Relaxed point defects in RuOsP4 (P2/m)

Each is one defect in a periodic cell, named by the atoms that it adds and removes. Nearby atoms may have rearranged, and its site needn't be the most stable one. Unless it was free, the lattice is the bulk crystal's, which may come from another functional.

One interstitial Ru atom (Os8P32Ru9, charge -4), loosely relaxed in r2SCAN+rVV10:
49
Lattice="-5.1033 5.8244 5.8889 5.1033 5.8244 -5.8889 -5.099 5.8244 -5.903" pbc="T T T"
P -0.828 8.736 -8.099
P -0.816 11.657 -8.123
P -3.337 7.152 -6.652
P -3.337 10.323 -6.652
P -3.411 13.113 -6.651
P 1.691 7.3 -6.625
Ru 0.042 8.738 -5.918
P -1.728 6.824 -5.188
P 3.367 7.273 -5.167
P -1.728 10.651 -5.188
P -1.737 13.159 -5.151
Ru -2.693 8.738 -5.115
P -4.329 5.761 -3.726
P 0.841 5.8 -3.706
P 0.78 8.736 -3.693
P -4.328 11.713 -3.724
P -4.301 14.561 -3.723
P -4.293 8.737 -3.58
Os -2.564 4.322 -2.958
Os 2.557 4.368 -2.958
Os -2.557 7.041 -2.954
Os -2.557 10.433 -2.953
Os -2.563 13.153 -2.958
Os 2.532 7.279 -2.936
P -0.959 8.737 -2.267
P -0.84 2.913 -2.155
P -0.817 5.791 -2.208
P -5.988 8.736 -2.155
P -5.92 11.638 -2.234
P -0.817 11.683 -2.209
P -3.34 7.306 -0.794
P -8.515 10.186 -0.762
P -3.339 10.169 -0.793
P -3.412 4.351 -0.736
Ru -0.137 2.913 0.045
Ru -5.014 5.914 -0.032
Ru -0.056 5.911 -0.015
Ru -5.127 8.738 0.004
Ru -0.036 8.737 -0.019
Ru -5.013 11.563 -0.032
Ru -0.056 11.564 -0.018
P -1.737 4.377 0.723
P -1.74 7.301 0.722
P -6.84 10.141 0.738
P -1.74 10.173 0.722
P -4.262 5.846 2.183
P -4.274 8.735 2.22
Os -2.546 7.278 2.93
Os -2.572 4.368 2.953

One interstitial Ru atom (Os8P32Ru9, charge +1, atomic moments summing to 0.8 μB), loosely relaxed in r2SCAN+rVV10:
49
Lattice="-5.1033 5.8244 5.8889 5.1033 5.8244 -5.8889 -5.099 5.8244 -5.903" pbc="T T T"
P -0.84 8.737 -8.108
P -0.833 11.648 -8.128
P -3.538 7.309 -6.81
P -3.536 10.166 -6.808
P 1.72 7.272 -6.652
P -3.397 13.086 -6.655
Ru 0.03 8.735 -5.897
P 3.331 7.254 -5.156
Ru -2.725 8.734 -5.213
P -1.755 13.128 -5.169
P -1.429 7.056 -4.93
P -1.437 10.42 -4.936
P -4.303 5.811 -3.721
P 0.823 5.795 -3.69
P 0.822 8.737 -3.68
P -4.303 11.664 -3.72
P -4.301 14.562 -3.713
P -4.337 8.737 -3.607
Os -2.578 4.37 -2.966
Os 2.528 4.362 -2.987
Os 2.526 7.266 -2.951
Os -2.578 13.105 -2.966
Os -2.535 7.21 -2.917
Os -2.536 10.265 -2.919
P -0.875 2.913 -2.236
P -0.833 5.784 -2.191
P -6.011 8.737 -2.161
P -0.826 8.738 -2.188
P -5.937 11.651 -2.238
P -0.834 11.689 -2.192
P -3.384 4.377 -0.763
P -8.5 10.213 -0.766
P -3.359 7.309 -0.741
P -3.358 10.164 -0.742
Ru -0.157 2.912 -0.034
Ru -0.023 5.826 -0.021
Ru -5.076 5.872 -0.033
Ru -5.149 8.736 -0.007
Ru 0.004 8.737 -0.015
Ru -5.076 11.6 -0.033
Ru -0.023 11.648 -0.022
P -1.772 4.395 0.733
P -1.716 7.293 0.723
P -6.859 10.171 0.719
P -1.716 10.18 0.723
P -4.28 5.854 2.198
P -4.302 8.738 2.162
Os -2.578 4.385 2.938
Os -2.576 7.289 2.901

One interstitial Ru atom (Os8P32Ru9, charge -1, atomic moments summing to 0.8 μB), loosely relaxed in r2SCAN+rVV10:
49
Lattice="-5.1033 5.8244 5.8889 5.1033 5.8244 -5.8889 -5.099 5.8244 -5.903" pbc="T T T"
P -0.833 8.735 -8.105
P -0.809 11.667 -8.131
P -3.345 7.111 -6.691
P -3.344 10.364 -6.69
P -3.393 13.105 -6.653
P 1.69 7.289 -6.634
Ru 0.007 8.738 -5.918
P -1.685 6.901 -5.182
P 3.354 7.272 -5.169
Ru -2.775 8.737 -5.174
P -1.685 10.575 -5.183
P -1.741 13.149 -5.146
P -4.302 5.8 -3.723
P 0.832 5.803 -3.7
P 0.807 8.736 -3.718
P -4.303 11.674 -3.723
P -4.299 14.561 -3.712
P -4.363 8.737 -3.572
Os -2.572 4.35 -2.958
Os 2.558 4.376 -2.968
Os -2.572 13.122 -2.957
Os -2.554 7.225 -2.93
Os 2.532 7.278 -2.948
Os -2.554 10.249 -2.93
P -0.864 2.912 -2.173
P -0.846 5.811 -2.203
P -0.822 8.737 -2.23
P -5.913 11.629 -2.242
P -0.845 11.663 -2.203
P -6.016 8.735 -2.131
P -3.344 7.323 -0.751
P -8.496 10.195 -0.764
P -3.344 10.152 -0.751
P -3.413 4.362 -0.745
Ru -0.142 2.913 0.018
Ru -5.026 5.913 -0.033
Ru -0.049 5.888 -0.022
Ru -5.144 8.738 0.019
Ru 0 8.739 -0.018
Ru -5.025 11.564 -0.033
Ru -0.049 11.588 -0.022
P -1.749 4.379 0.719
P -1.724 7.307 0.733
P -6.844 10.151 0.743
P -1.724 10.168 0.734
P -4.271 5.844 2.188
P -4.284 8.736 2.236
Os -2.571 4.368 2.94
Os -2.545 7.269 2.92

One interstitial Ru atom (Os8P32Ru9, charge -3, atomic moments summing to 0.8 μB), loosely relaxed in r2SCAN+rVV10:
49
Lattice="-5.1033 5.8244 5.8889 5.1033 5.8244 -5.8889 -5.099 5.8244 -5.903" pbc="T T T"
P -0.83 8.738 -8.096
P -0.812 11.661 -8.126
P -3.352 7.16 -6.665
P -3.351 10.313 -6.665
P -3.408 13.114 -6.653
P 1.694 7.3 -6.627
Ru 0.033 8.736 -5.913
P -1.715 6.84 -5.181
P 3.36 7.274 -5.163
P -1.716 10.633 -5.181
P -1.742 13.153 -5.151
Ru -2.703 8.736 -5.124
P -4.32 5.774 -3.728
P 0.84 5.805 -3.703
P 0.792 8.738 -3.7
P -4.32 11.7 -3.728
P -4.303 14.561 -3.718
P -4.325 8.737 -3.596
Os -2.569 4.329 -2.958
Os 2.558 4.372 -2.958
Os -2.569 13.144 -2.958
Os -2.556 7.098 -2.948
Os 2.536 7.283 -2.939
Os -2.556 10.375 -2.948
P -0.908 8.737 -2.254
P -0.844 2.912 -2.168
P -0.829 5.795 -2.209
P -5.915 11.64 -2.238
P -0.829 11.678 -2.209
P -5.993 8.738 -2.143
P -3.338 7.317 -0.782
P -8.511 10.183 -0.764
P -3.338 10.156 -0.782
P -3.41 4.348 -0.738
Ru -0.13 2.912 0.034
Ru -5.015 5.908 -0.033
Ru -0.055 5.9 -0.021
Ru -5.137 8.736 0.015
Ru -0.024 8.736 -0.018
Ru -5.015 11.564 -0.034
Ru -0.055 11.573 -0.021
P -1.743 4.375 0.726
P -1.736 7.301 0.728
P -6.845 10.144 0.738
P -1.735 10.172 0.728
P -4.263 5.848 2.186
P -4.277 8.738 2.221
Os -2.567 4.37 2.95
Os -2.546 7.282 2.932

One interstitial Os atom (Os9P32Ru8, charge +2), loosely relaxed in r2SCAN+rVV10:
49
Lattice="-5.1033 5.8244 5.8889 5.1033 5.8244 -5.8889 -5.099 5.8244 -5.903" pbc="T T T"
P -0.84 8.738 -8.114
P -0.834 11.651 -8.126
P -3.558 7.319 -6.831
P -3.558 10.153 -6.832
P 1.722 7.272 -6.655
P -3.395 13.08 -6.656
Ru 0.037 8.735 -5.906
Ru -5.087 14.561 -5.916
P 3.326 7.25 -5.157
Os -2.718 8.735 -5.228
P -1.761 13.124 -5.172
P -1.388 7.069 -4.898
P -1.397 10.41 -4.906
P -4.296 5.821 -3.713
P 0.821 5.797 -3.683
P 0.837 8.738 -3.686
P -4.297 11.652 -3.715
P -4.3 14.561 -3.708
P -4.369 8.736 -3.627
Os -2.58 4.373 -2.967
Os 2.525 4.363 -2.994
Os 2.526 7.266 -2.951
Os -2.579 13.1 -2.968
Os -2.534 7.276 -2.911
Os -2.535 10.197 -2.913
P -0.876 2.912 -2.245
P -0.845 5.788 -2.188
P -6.023 8.738 -2.155
P -0.793 8.737 -2.173
P -5.937 11.649 -2.237
P -0.844 11.684 -2.187
P -3.382 4.378 -0.765
P -8.497 10.218 -0.767
P -3.364 7.32 -0.728
P -3.364 10.153 -0.729
Ru -0.171 2.912 -0.041
Ru -0.026 5.826 -0.023
Ru -5.079 5.872 -0.032
Ru -5.15 8.736 -0.013
Ru -5.08 11.601 -0.032
Ru -0.025 11.647 -0.022
P -1.778 4.398 0.732
P -1.709 7.297 0.726
P -6.863 10.176 0.717
P -1.71 10.176 0.725
P -4.282 5.853 2.205
P -4.306 8.738 2.151
Os -2.576 4.387 2.937
Os -2.579 7.29 2.896

One interstitial Os atom (Os9P32Ru8, charge +4), loosely relaxed in r2SCAN+rVV10:
49
Lattice="-5.1033 5.8244 5.8889 5.1033 5.8244 -5.8889 -5.099 5.8244 -5.903" pbc="T T T"
P -0.833 8.735 -8.129
P -0.828 11.667 -8.126
P -3.526 7.206 -6.828
P -3.526 10.269 -6.827
P 1.704 7.27 -6.666
P -3.393 13.102 -6.668
Ru -0.015 8.737 -5.916
P 3.322 7.255 -5.182
Os -2.82 8.737 -5.242
P -1.759 13.125 -5.172
P -1.403 7.076 -4.912
P -1.404 10.398 -4.912
P -4.299 5.806 -3.712
P 0.829 5.794 -3.698
P 0.828 8.736 -3.696
P -4.298 11.668 -3.711
P -4.296 14.562 -3.714
P -4.307 8.737 -3.477
Os -2.582 4.378 -2.969
Os 2.545 4.377 -2.977
Os 2.522 7.275 -2.967
Os -2.582 13.098 -2.969
Os -2.524 7.282 -2.93
Os -2.524 10.192 -2.93
P -0.895 2.913 -2.219
P -0.834 5.78 -2.2
P -6.04 8.736 -2.154
P -0.791 8.737 -2.16
P -5.931 11.629 -2.237
P -0.835 11.694 -2.201
P -3.4 4.38 -0.776
P -8.496 10.199 -0.779
P -3.362 7.305 -0.717
P -3.362 10.169 -0.717
Ru -0.145 2.913 -0.053
Ru -0.021 5.822 -0.026
Ru -5.088 5.869 -0.038
Ru -5.139 8.737 -0.002
Ru 0.012 8.738 -0.013
Ru -5.088 11.606 -0.037
Ru -0.022 11.654 -0.028
P -1.78 4.396 0.707
P -1.71 7.301 0.728
P -6.862 10.174 0.717
P -1.71 10.175 0.729
P -4.275 5.852 2.19
P -4.307 8.735 2.204
Os -2.581 4.371 2.922
Os -2.559 7.267 2.911

One interstitial Os atom (Os9P32Ru8, charge -2), loosely relaxed in r2SCAN+rVV10:
49
Lattice="-5.1033 5.8244 5.8889 5.1033 5.8244 -5.8889 -5.099 5.8244 -5.903" pbc="T T T"
Os -2.485 13.038 -8.826
P -0.789 8.757 -8.059
P -0.795 11.636 -8.084
P -3.449 10.195 -6.694
P -3.398 7.264 -6.638
P 1.714 7.265 -6.608
P -3.356 13.09 -6.611
Ru 5.066 5.807 -5.852
Ru -0.025 8.524 -5.867
Ru -5.078 14.562 -5.888
P -1.748 10.193 -5.268
P -1.784 7.208 -5.144
P 3.379 7.268 -5.126
P -1.736 13.139 -5.131
P -4.289 5.804 -3.685
P 0.814 5.78 -3.691
P 0.802 8.362 -3.668
P -4.276 8.708 -3.685
Os -0.162 10.348 -3.697
P -4.331 11.68 -3.692
P -4.275 14.572 -3.687
Os -7.599 10.224 -2.952
Os -2.724 10.277 -2.951
Os -2.565 4.355 -2.943
Os 2.516 4.362 -2.946
Os -2.593 7.181 -2.944
Os -2.578 13.123 -2.923
Os -7.601 13.168 -2.94
P -0.846 2.894 -2.192
P -0.847 5.813 -2.196
P -0.783 8.614 -2.195
P -5.948 8.744 -2.223
P -5.942 11.645 -2.191
P -1.009 11.592 -2.021
P -3.359 7.357 -0.775
P -8.485 10.209 -0.752
P -3.421 10.2 -0.755
P -3.48 4.338 -0.725
Ru -5.066 6.059 -0.073
Ru -0.01 2.895 -0.004
Ru -0.028 5.829 -0.002
Ru -5.122 8.783 0.002
Ru -5.119 11.608 0.01
P -1.75 4.347 0.715
P -1.689 7.342 0.716
P -1.73 10.174 0.743
P -6.848 10.189 0.754
P -3.912 6.1 1.862
P -4.306 8.767 2.204

One interstitial Os atom (Os9P32Ru8, charge -4), loosely relaxed in r2SCAN+rVV10:
49
Lattice="-5.1033 5.8244 5.8889 5.1033 5.8244 -5.8889 -5.099 5.8244 -5.903" pbc="T T T"
P -0.829 8.738 -8.1
P -0.812 11.661 -8.121
P -3.339 7.141 -6.66
P -3.339 10.333 -6.66
P -3.411 13.115 -6.653
P 1.689 7.298 -6.623
Ru 0.05 8.736 -5.919
P -1.733 6.794 -5.186
P 3.368 7.269 -5.168
P -1.733 10.679 -5.187
Os -2.684 8.737 -5.122
P -1.739 13.164 -5.148
P -4.329 5.757 -3.725
P 0.842 5.804 -3.705
P 0.783 8.738 -3.695
P -4.329 11.716 -3.726
P -4.306 14.561 -3.725
P -4.293 8.737 -3.578
Os -2.569 4.315 -2.956
Os 2.558 4.375 -2.959
Os -2.557 7.041 -2.953
Os -2.557 10.431 -2.954
Os -2.569 13.158 -2.956
Os 2.537 7.283 -2.936
P -0.956 8.736 -2.268
P -0.841 2.912 -2.155
P -0.821 5.787 -2.208
P -5.915 11.639 -2.232
P -0.821 11.685 -2.208
P -5.992 8.738 -2.148
P -3.338 7.309 -0.791
P -8.514 10.184 -0.765
P -3.338 10.164 -0.792
P -3.415 4.351 -0.734
Ru -0.142 2.912 0.049
Ru -5.011 5.918 -0.028
Ru -0.058 5.917 -0.019
Ru -5.129 8.737 0.006
Ru -0.036 8.737 -0.021
Ru -5.011 11.554 -0.028
Ru -0.058 11.557 -0.019
P -1.735 4.38 0.721
P -1.739 7.303 0.723
P -6.843 10.133 0.741
P -1.739 10.171 0.723
P -4.261 5.848 2.184
P -4.27 8.738 2.222
Os -2.545 7.277 2.931
Os -2.565 4.37 2.952

One interstitial Os atom (Os9P32Ru8, charge +3, atomic moments summing to 0.8 μB), loosely relaxed in r2SCAN+rVV10:
49
Lattice="-5.1033 5.8244 5.8889 5.1033 5.8244 -5.8889 -5.099 5.8244 -5.903" pbc="T T T"
P -0.837 8.736 -8.121
P -0.832 11.657 -8.126
P -3.541 7.262 -6.83
P -3.541 10.213 -6.83
P 1.714 7.272 -6.658
P -3.393 13.091 -6.662
Ru 0.01 8.737 -5.91
P 3.326 7.255 -5.169
Os -2.76 8.737 -5.235
P -1.76 13.126 -5.171
P -1.399 7.065 -4.909
P -1.399 10.409 -4.909
P -4.299 5.811 -3.714
P 0.826 5.795 -3.691
P 0.832 8.736 -3.69
P -4.299 11.663 -3.714
P -4.299 14.561 -3.711
P -4.344 8.737 -3.55
Os -2.581 4.374 -2.967
Os 2.535 4.368 -2.987
Os 2.524 7.269 -2.959
Os -2.581 13.099 -2.967
Os -2.534 7.278 -2.924
Os -2.534 10.196 -2.924
P -0.882 2.913 -2.23
P -0.841 5.785 -2.195
P -6.035 8.736 -2.15
P -0.795 8.737 -2.168
P -5.935 11.639 -2.237
P -0.84 11.689 -2.195
P -3.39 4.378 -0.769
P -8.496 10.208 -0.773
P -3.363 7.314 -0.722
P -3.363 10.161 -0.722
Ru -0.149 2.913 -0.042
Ru -0.024 5.825 -0.026
Ru -5.082 5.872 -0.035
Ru -5.144 8.738 -0.005
Ru 0.012 8.738 -0.014
Ru -5.082 11.602 -0.036
Ru -0.024 11.65 -0.026
P -1.777 4.395 0.72
P -1.71 7.299 0.726
P -6.863 10.173 0.718
P -1.71 10.175 0.727
P -4.277 5.853 2.198
P -4.306 8.736 2.176
Os -2.579 4.378 2.929
Os -2.569 7.279 2.902

One interstitial Os atom (Os9P32Ru8, charge +1, atomic moments summing to 0.8 μB), loosely relaxed in r2SCAN+rVV10:
49
Lattice="-5.1033 5.8244 5.8889 5.1033 5.8244 -5.8889 -5.099 5.8244 -5.903" pbc="T T T"
P -0.84 8.738 -8.112
P -0.835 11.646 -8.127
P -3.55 7.317 -6.819
P -3.55 10.156 -6.82
P 1.719 7.273 -6.651
P -3.395 13.086 -6.657
Ru 0.035 8.736 -5.898
P 3.331 7.251 -5.158
Os -2.72 8.736 -5.207
P -1.757 13.129 -5.169
P -1.41 7.049 -4.906
P -1.412 10.426 -4.907
P -4.307 5.804 -3.72
P 0.825 5.793 -3.689
P 0.821 8.738 -3.675
P -4.307 11.669 -3.719
P -4.301 14.561 -3.715
P -4.329 8.737 -3.599
Os -2.579 4.364 -2.965
Os 2.526 4.361 -2.99
Os 2.526 7.267 -2.955
Os -2.579 13.109 -2.965
Os -2.535 7.183 -2.917
Os -2.535 10.29 -2.918
P -0.876 2.912 -2.239
P -0.83 5.776 -2.191
P -6.018 8.738 -2.16
P -0.835 8.737 -2.185
P -5.939 11.654 -2.238
P -0.83 11.697 -2.191
P -3.384 4.376 -0.763
P -8.498 10.211 -0.768
P -3.36 7.306 -0.742
P -3.36 10.167 -0.742
Ru -0.169 2.912 -0.041
Ru -0.02 5.828 -0.024
Ru -5.079 5.872 -0.033
Ru -5.15 8.736 -0.014
Ru 0.005 8.736 -0.015
Ru -5.079 11.6 -0.032
Ru -0.02 11.644 -0.024
P -1.772 4.397 0.731
P -1.713 7.293 0.721
P -6.86 10.168 0.72
P -1.714 10.179 0.721
P -4.278 5.858 2.2
P -4.302 8.738 2.154
Os -2.577 4.386 2.934
Os -2.578 7.292 2.899

One interstitial Os atom (Os9P32Ru8, charge +5, atomic moments summing to 0.9 μB), loosely relaxed in r2SCAN+rVV10:
49
Lattice="-5.1033 5.8244 5.8889 5.1033 5.8244 -5.8889 -5.099 5.8244 -5.903" pbc="T T T"
P -0.824 8.738 -8.128
P -0.832 11.67 -8.122
P -3.533 7.201 -6.853
P -3.533 10.272 -6.853
P 1.703 7.271 -6.66
P -3.391 13.104 -6.671
Ru -0.021 8.736 -5.915
Ru -5.087 14.561 -5.914
P 3.321 7.255 -5.177
Os -2.855 8.737 -5.235
P -1.757 13.125 -5.177
P -1.401 7.087 -4.911
P -1.401 10.386 -4.911
P -4.3 5.801 -3.701
P 0.832 5.799 -3.701
P 0.828 8.738 -3.695
P -4.3 11.673 -3.701
P -4.296 14.561 -3.717
P -4.321 8.737 -3.457
Os -2.582 4.375 -2.971
Os 2.55 4.378 -2.978
Os 2.522 7.278 -2.966
Os -2.582 13.098 -2.971
Os -2.524 7.293 -2.932
Os -2.524 10.181 -2.932
P -0.887 2.912 -2.224
P -0.836 5.779 -2.203
P -0.784 8.737 -2.16
P -5.936 11.629 -2.233
P -0.836 11.695 -2.203
P -6.048 8.738 -2.143
P -3.4 4.379 -0.771
P -8.494 10.194 -0.782
P -3.364 7.301 -0.713
P -3.363 10.173 -0.713
Ru -0.14 2.912 -0.051
Ru -0.01 5.812 -0.026
Ru -5.089 5.866 -0.036
Ru -5.132 8.737 0.002
Ru -5.089 11.607 -0.035
P -1.782 4.394 0.712
P -1.705 7.3 0.717
P -6.861 10.173 0.712
P -1.705 10.174 0.717
P -4.272 5.852 2.188
P -4.302 8.738 2.2
Os -2.581 4.374 2.923
Os -2.553 7.273 2.911
Ru -5.114 5.836 5.863

One interstitial Os atom (Os9P32Ru8, charge -1, atomic moments summing to 0.9 μB), loosely relaxed in r2SCAN+rVV10:
49
Lattice="-5.1033 5.8244 5.8889 5.1033 5.8244 -5.8889 -5.099 5.8244 -5.903" pbc="T T T"
Os -2.486 13.035 -8.829
P -0.793 8.773 -8.079
P -0.797 11.622 -8.103
P -3.459 10.196 -6.705
P -3.394 7.269 -6.637
P 1.702 7.281 -6.61
P -3.355 13.088 -6.614
Ru -0.03 8.617 -5.876
Ru -5.077 14.563 -5.887
Ru 5.066 5.811 -5.847
P -1.807 10.188 -5.23
P -1.775 7.233 -5.144
P 3.379 7.273 -5.129
P -1.731 13.116 -5.136
P -4.283 5.799 -3.69
P 0.811 5.785 -3.692
P 0.814 8.387 -3.661
P -4.286 8.704 -3.687
Os -0.174 10.359 -3.666
P -4.336 11.685 -3.695
P -4.271 14.577 -3.694
Os 2.51 4.358 -2.953
Os -2.733 10.272 -2.953
Os -2.549 4.355 -2.941
Os -2.595 7.191 -2.941
Os -7.601 10.224 -2.947
Os -2.586 13.121 -2.923
Os -7.599 13.168 -2.94
P -0.84 2.882 -2.194
P -0.842 5.819 -2.197
P -0.781 8.61 -2.187
P -5.946 8.735 -2.221
P -5.94 11.649 -2.189
P -1.023 11.595 -2.001
P -3.374 7.343 -0.776
P -8.483 10.212 -0.75
P -3.409 4.329 -0.744
P -3.426 10.196 -0.746
Ru -5.061 5.964 -0.084
Ru -0.009 2.894 -0.004
Ru -0.028 5.834 -0.003
Ru -5.126 8.764 0.002
Ru -5.118 11.627 0.01
P -1.729 4.348 0.727
P -1.692 7.342 0.711
P -6.844 10.191 0.747
P -1.735 10.174 0.742
P -3.894 6.079 1.862
P -4.309 8.753 2.203

One interstitial Os atom (Os9P32Ru8, charge -3, atomic moments summing to 0.8 μB), loosely relaxed in r2SCAN+rVV10:
49
Lattice="-5.1033 5.8244 5.8889 5.1033 5.8244 -5.8889 -5.099 5.8244 -5.903" pbc="T T T"
P -0.83 8.736 -8.103
P -0.812 11.662 -8.126
P -3.327 7.091 -6.667
P -3.327 10.383 -6.667
P -3.407 13.118 -6.653
P 1.68 7.298 -6.632
Ru 0.023 8.738 -5.912
P -1.72 6.827 -5.182
P 3.362 7.278 -5.177
P -1.72 10.648 -5.182
P -1.731 13.171 -5.15
Os -2.748 8.737 -5.133
P -4.328 5.753 -3.729
P 0.843 5.797 -3.71
P 0.774 8.736 -3.689
P -4.329 11.721 -3.73
P -4.307 14.561 -3.726
P -4.238 8.737 -3.476
Os -2.572 4.317 -2.961
Os 2.561 4.376 -2.961
Os -2.555 7.037 -2.958
Os -2.555 10.437 -2.958
Os -2.572 13.157 -2.961
Os 2.533 7.282 -2.943
P -0.961 8.737 -2.26
P -0.814 5.781 -2.214
P -5.999 8.736 -2.154
P -5.916 11.634 -2.237
P -0.814 11.693 -2.213
P -0.858 2.913 -2.149
P -3.334 7.289 -0.78
P -8.51 10.181 -0.764
P -3.334 10.186 -0.78
P -3.423 4.352 -0.743
Ru -0.14 2.913 0.028
Ru -5.018 5.921 -0.031
Ru -0.055 5.907 -0.022
Ru -5.116 8.738 0
Ru -0.037 8.738 -0.02
Ru -5.018 11.554 -0.031
Ru -0.054 11.568 -0.021
P -1.741 4.373 0.712
P -1.734 7.301 0.726
P -6.835 10.128 0.739
P -1.734 10.173 0.726
P -4.26 5.851 2.179
P -4.272 8.736 2.241
Os -2.57 4.365 2.946
Os -2.542 7.272 2.928

One interstitial P atom (Os8P33Ru8, charge +1), loosely relaxed in r2SCAN+rVV10:
49
Lattice="-5.1033 5.8244 5.8889 5.1033 5.8244 -5.8889 -5.099 5.8244 -5.903" pbc="T T T"
P -0.967 11.647 -9.492
Os -2.463 9.985 -8.916
Os -2.463 13.308 -8.916
P -0.727 8.669 -8.107
P -1.655 11.647 -7.398
P -3.322 7.286 -6.651
P 1.729 7.282 -6.684
P -3.292 10.198 -6.632
P -3.292 13.097 -6.633
Ru -5.06 8.729 -5.919
Ru 0.062 8.745 -5.906
Ru -5.017 11.648 -5.94
Ru -5.06 14.566 -5.919
P 3.38 7.462 -5.274
P -1.647 7.272 -5.17
P -1.65 10.133 -5.093
P -1.65 13.161 -5.093
P -4.003 5.823 -3.849
P 0.965 5.823 -3.688
P -4.221 8.75 -3.71
P 0.856 8.799 -3.699
P -4.212 11.647 -3.723
P -4.221 14.545 -3.71
Os -2.482 4.359 -2.964
Os -2.482 7.287 -2.964
Os -7.584 10.231 -2.957
Os -2.501 10.182 -2.953
Os -7.584 13.063 -2.957
Os -2.502 13.113 -2.953
P -0.761 2.907 -2.205
P -0.719 5.823 -2.232
P -0.76 8.739 -2.205
P -5.831 8.8 -2.219
P -5.851 11.647 -2.211
P -0.797 11.647 -2.218
P -3.354 4.412 -0.769
P -3.354 7.233 -0.769
P -8.426 10.183 -0.762
P -3.374 10.187 -0.795
Ru -5.042 8.725 -0.017
Ru -10.187 11.647 -0.022
Ru -5.021 11.647 -0.017
Ru -5.084 5.823 0.071
P -1.724 10.008 0.615
P -1.676 4.433 0.715
P -1.677 7.212 0.715
P -6.751 10.198 0.719
P -4.222 5.823 2.222
P -4.248 8.671 2.19

One interstitial P atom (Os8P33Ru8, charge +3), loosely relaxed in r2SCAN+rVV10:
49
Lattice="-5.1033 5.8244 5.8889 5.1033 5.8244 -5.8889 -5.099 5.8244 -5.903" pbc="T T T"
P -0.841 8.754 -8.104
P -0.841 11.634 -8.104
P -3.921 10.192 -7.128
P -3.35 7.202 -6.637
P 1.732 7.286 -6.625
P -3.35 13.182 -6.637
Ru -0.005 5.834 -5.897
Ru -5.068 8.553 -5.869
Ru -0.005 8.728 -5.898
Ru -5.069 11.832 -5.869
Ru -5.096 14.601 -5.903
Ru -5.095 17.43 -5.902
P -1.728 7.264 -5.15
P 3.359 7.234 -5.146
P -1.728 13.122 -5.15
P -3.645 10.193 -5.042
P -1.472 10.193 -5.022
P -4.277 5.761 -3.701
P 0.815 5.88 -3.739
P 0.831 8.736 -3.687
P -4.277 14.623 -3.702
P -4.365 8.52 -3.566
P -4.365 11.865 -3.566
Os 2.495 4.37 -2.996
Os -7.64 10.195 -2.955
Os -2.6 10.192 -2.956
Os -2.522 4.367 -2.926
Os -2.552 7.277 -2.931
Os 2.543 7.278 -2.944
Os -2.552 13.107 -2.931
P -0.817 2.871 -2.221
P -0.817 5.864 -2.221
P -0.832 8.734 -2.188
P -0.832 11.65 -2.187
P -6.004 8.731 -2.148
P -6.004 11.657 -2.148
P -8.469 10.192 -0.757
P -3.343 4.369 -0.734
P -3.372 7.276 -0.736
P -3.412 10.193 -0.716
Ru -5.109 5.834 -0.01
Ru -5.11 8.729 -0.008
P -1.687 4.367 0.713
P -1.746 7.326 0.743
P -6.817 10.194 0.746
P -1.728 10.192 0.708
P -4.288 8.683 2.149
P -4.273 5.828 2.202
Os -2.56 7.287 2.946

One interstitial P atom (Os8P33Ru8, charge -1), loosely relaxed in r2SCAN+rVV10:
49
Lattice="-5.1033 5.8244 5.8889 5.1033 5.8244 -5.8889 -5.099 5.8244 -5.903" pbc="T T T"
P -0.87 11.648 -9.47
Os -2.46 9.995 -8.922
Os -2.461 13.298 -8.921
P -0.736 8.657 -8.11
P -1.663 11.647 -7.399
P 1.721 7.266 -6.684
P -3.324 7.296 -6.641
P -3.304 10.212 -6.631
P -3.303 13.083 -6.63
Ru -5.06 5.824 -5.886
Ru 0.058 5.823 -5.895
Ru -5.065 8.732 -5.917
Ru 0.061 8.74 -5.911
Ru -5.046 11.649 -5.947
Ru -5.064 14.565 -5.916
P 3.386 7.437 -5.27
P -1.659 7.314 -5.15
P -1.637 10.152 -5.094
P -1.636 13.142 -5.093
P -3.88 5.823 -3.768
P 0.934 5.823 -3.673
P -4.248 8.792 -3.715
P 0.861 8.797 -3.705
P -4.22 11.647 -3.736
P -4.248 14.502 -3.714
Os -2.481 4.149 -2.969
Os -2.48 7.495 -2.968
Os -7.593 10.23 -2.958
Os -2.496 10.218 -2.958
Os -7.593 13.063 -2.958
Os -2.496 13.075 -2.957
P -0.848 5.822 -2.266
P -0.734 2.874 -2.203
P -5.839 8.813 -2.222
P -0.733 8.771 -2.202
P -5.866 11.647 -2.211
P -0.784 11.647 -2.2
P -3.342 4.371 -0.802
P -3.343 7.274 -0.801
P -8.426 10.177 -0.752
P -3.382 10.203 -0.796
Ru -5.069 5.822 0.045
Ru -5.042 8.729 -0.022
P -1.717 10.034 0.618
P -1.685 4.423 0.704
P -1.685 7.225 0.703
P -6.761 10.156 0.738
P -4.215 5.822 2.213
P -4.242 8.673 2.184

One interstitial P atom (Os8P33Ru8, charge -3), loosely relaxed in r2SCAN+rVV10:
49
Lattice="-5.1033 5.8244 5.8889 5.1033 5.8244 -5.8889 -5.099 5.8244 -5.903" pbc="T T T"
Os -2.556 10.185 -8.821
Os -2.497 13.095 -8.81
P -0.803 11.629 -8.079
P -0.82 8.722 -8.048
P -3.607 7.234 -6.672
P -3.453 10.276 -6.695
P 1.792 7.294 -6.57
P -3.387 13.117 -6.642
Ru -5.077 8.937 -5.885
Ru -5.106 14.512 -5.871
Ru 0.187 8.729 -5.84
P -1.982 6.821 -5.289
P 3.509 7.259 -5.159
P -1.897 10.66 -5.237
P -1.706 13.135 -5.127
P -1.707 8.723 -4.513
P -4.338 5.709 -3.703
P 0.851 5.828 -3.7
P -4.324 11.736 -3.677
P -4.271 14.535 -3.673
P 0.903 8.725 -3.637
P -4.234 8.766 -3.645
Os -2.587 7.057 -2.968
Os -2.571 10.416 -2.95
Os -2.544 4.33 -2.935
Os -7.622 10.197 -2.925
Os -2.519 13.143 -2.917
P -0.81 2.949 -2.163
P -0.807 5.813 -2.203
P -5.894 8.743 -2.203
P -0.908 8.721 -2.183
P -0.784 11.632 -2.179
P -5.927 11.676 -2.184
P -3.365 4.367 -0.712
P -3.351 7.26 -0.749
P -8.475 10.152 -0.744
P -3.366 10.225 -0.74
Ru -5.056 5.896 -0.004
Ru -0.03 5.887 0
Ru -5.058 8.738 -0.019
Ru -0.029 11.408 -0.003
Ru -5.077 11.6 -0.004
P -1.71 4.404 0.767
P -1.733 7.283 0.77
P -6.818 10.152 0.756
P -1.752 10.158 0.761
P -4.259 5.821 2.194
P -4.27 8.746 2.206
Os -2.586 7.286 2.963
